Relaxed surfaces of Fr4CaSr3Bi4 (Pm)

Miller indices refer to the conventional cell with roughly a = 10.1 Å, b = 5.7 Å, c = 9.4 Å, beta = 90.0°. A slab's termination, or an adsorbate's site, needn't be the most stable one. Unless it was free, the lattice is the bulk crystal's, which may come from another functional.

A (101) slab (8 Bi, 2 Ca, 8 Fr and 6 Sr atoms), relaxed in r2SCAN+rVV10 with the first 8 atoms held:
24
Lattice="5.7319 0 0 0 13.7537 0 0 0 28.3671" pbc="T T F"
Ca 0 10.62 12.225
Bi 2.866 3.645 12.795
Fr 2.866 13.371 13.093
Fr 0 6.511 13.152
Fr 2.866 8.529 15.215
Fr 0 1.615 15.269
Bi 0 11.344 15.447
Sr 2.866 4.402 16.104
Fr 2.866 2.383 7.751
Fr 0 8.678 8.242
Bi 0 4.969 8.739
Sr 2.866 11.874 9.446
Bi 0 13.247 10.125
Sr 2.866 5.857 10.198
Sr 0 2.748 11.152
Bi 2.866 9.163 11.259
Bi 0 5.855 17.227
Sr 2.866 12.282 17.183
Sr 0 9.187 18.153
Bi 2.866 1.785 18.364
Ca 0 3.108 18.737
Bi 2.866 10.077 19.589
Fr 2.866 6.309 20.177
Fr 0 12.689 20.641

A (101) slab (16 Bi, 4 Ca, 16 Fr and 12 Sr atoms), relaxed in r2SCAN+rVV10 with the first 18 atoms held:
48
Lattice="11.4637 0 0 0 13.7537 0 0 0 30.4306" pbc="T T F"
Bi 2.866 3.645 12.795
Bi 8.598 3.645 12.795
Fr 2.866 13.371 13.093
Fr 8.598 13.371 13.093
Fr 0 6.511 13.152
Fr 5.732 6.511 13.152
Fr 2.866 8.529 15.215
Fr 8.598 8.529 15.215
Fr 0 1.615 15.269
Fr 5.732 1.615 15.269
Bi 0 11.344 15.447
Bi 5.732 11.344 15.447
Sr 2.866 4.402 16.104
Sr 8.598 4.402 16.104
Bi 0 5.886 17.13
Bi 5.732 5.886 17.13
Sr 2.866 12.279 17.113
Sr 8.598 12.279 17.113
Fr 2.866 2.584 7.575
Fr 5.736 8.776 8.199
Fr 11.459 8.776 8.199
Bi 0.065 5.107 8.772
Bi 5.666 5.107 8.772
Sr 8.598 12.038 9.414
Sr 2.866 11.885 9.452
Sr 8.598 5.812 10.097
Sr 2.866 5.927 10.25
Bi 0.041 13.217 10.253
Bi 5.691 13.217 10.253
Sr 5.784 2.739 11.029
Sr 11.411 2.739 11.029
Bi 8.598 9.201 11.205
Bi 2.866 9.193 11.305
Ca 5.738 10.594 12.161
Ca 11.457 10.594 12.161
Sr 5.809 9.204 18.135
Sr 11.387 9.204 18.135
Bi 2.866 1.793 18.436
Bi 8.598 1.817 18.507
Ca 0.003 3.19 18.756
Ca 5.729 3.19 18.756
Bi 2.866 9.956 19.474
Bi 8.598 10.324 19.786
Fr 2.866 6.249 20.142
Fr 8.598 6.4 20.167
Fr 0.534 12.724 20.395
Fr 5.198 12.724 20.395
Fr 8.598 13.734 21.916

A (10-1) slab (8 Bi, 2 Ca, 8 Fr and 6 Sr atoms), relaxed in r2SCAN+rVV10 with the first 8 atoms held:
24
Lattice="5.7319 0 0 0 13.7621 0 0 0 28.3022" pbc="T T F"
Sr 2.866 2.66 12.253
Bi 0 9.557 12.737
Fr 2.866 6.745 13.071
Fr 0 13.569 13.091
Fr 0 4.71 15.211
Fr 2.866 11.647 15.244
Bi 2.866 1.801 15.57
Sr 0 8.854 16.054
Fr 0 10.818 7.834
Fr 2.866 4.591 8.186
Bi 2.866 8.201 8.866
Sr 0 1.397 9.415
Bi 2.866 13.713 10.057
Ca 0 7.439 10.205
Bi 0 4.205 11.137
Sr 2.866 10.484 11.17
Ca 0 1.035 17.159
Bi 2.866 7.357 17.189
Sr 2.866 4.027 18.115
Bi 0 11.636 18.168
Sr 2.866 10.17 18.88
Bi 0 3.114 19.508
Fr 0 6.81 20.131
Fr 2.866 0.525 20.431

A (100) slab (8 Bi, 2 Ca, 8 Fr and 6 Sr atoms), relaxed in r2SCAN+rVV10 with the first 14 atoms held:
24
Lattice="5.7319 0 0 0 9.3933 0 0 0 36.7378" pbc="T T F"
Fr 2.866 0.849 13.348
Fr 0 3.802 13.373
Ca 0 7.73 14.767
Bi 2.866 6.051 15.252
Bi 0 1.185 16.437
Sr 2.866 3.041 16.89
Fr 2.866 8.488 18.336
Fr 0 5.602 18.402
Sr 0 1.594 19.823
Bi 2.866 3.386 20.253
Bi 0 8.083 21.574
Sr 2.866 6.321 21.958
Fr 2.866 0.855 23.4
Fr 0 3.808 23.425
Fr 0 5.619 8.427
Sr 0 1.52 9.924
Bi 2.866 3.336 10.119
Bi 0 8.05 11.544
Sr 2.866 6.322 11.835
Ca 0 7.72 24.904
Bi 2.866 6.081 25.288
Bi 0 1.258 26.535
Sr 2.866 3.121 26.79
Fr 2.866 8.454 28.326

A (011) slab (12 Bi, 3 Ca, 12 Fr and 9 Sr atoms), relaxed in r2SCAN+rVV10 with the first 12 atoms held:
36
Lattice="10.0522 0 0 -0.0057 11.004 0 0 0 30.4706" pbc="T T F"
Fr 0.036 3.759 13.243
Fr 5.087 9.215 13.271
Sr 3.579 1.889 14.384
Ca 1.453 7.397 14.38
Bi 6.943 1.597 14.562
Bi 8.261 7.099 14.562
Bi 3.125 4.966 15.864
Bi 1.938 10.324 15.952
Sr 6.511 4.619 16.075
Sr 8.644 10.096 16.091
Fr 0.063 2.731 17.228
Fr 5.022 8.245 17.221
Fr 9.507 0.754 7.959
Fr 5.652 6.126 8.018
Bi 8.389 4.044 9.711
Bi 6.841 9.546 9.703
Sr 3.62 9.94 9.692
Ca 1.416 4.473 9.861
Bi 3.057 1.979 10.897
Sr 6.449 1.651 11.056
Sr 8.727 7.147 11.074
Bi 2.037 7.363 11.053
Fr 5.138 5.278 12.275
Fr 10.023 10.786 12.274
Fr 0.111 6.721 18.163
Fr 5.015 1.15 18.261
Sr 3.662 4.859 19.363
Ca 1.386 10.367 19.368
Bi 7.037 4.569 19.536
Bi 8.194 10.028 19.524
Bi 1.823 2.387 20.692
Bi 3.211 8.031 20.678
Sr 8.663 1.997 20.823
Sr 6.44 7.563 20.8
Fr 0.584 5.818 22.369
Fr 4.265 0.252 22.607
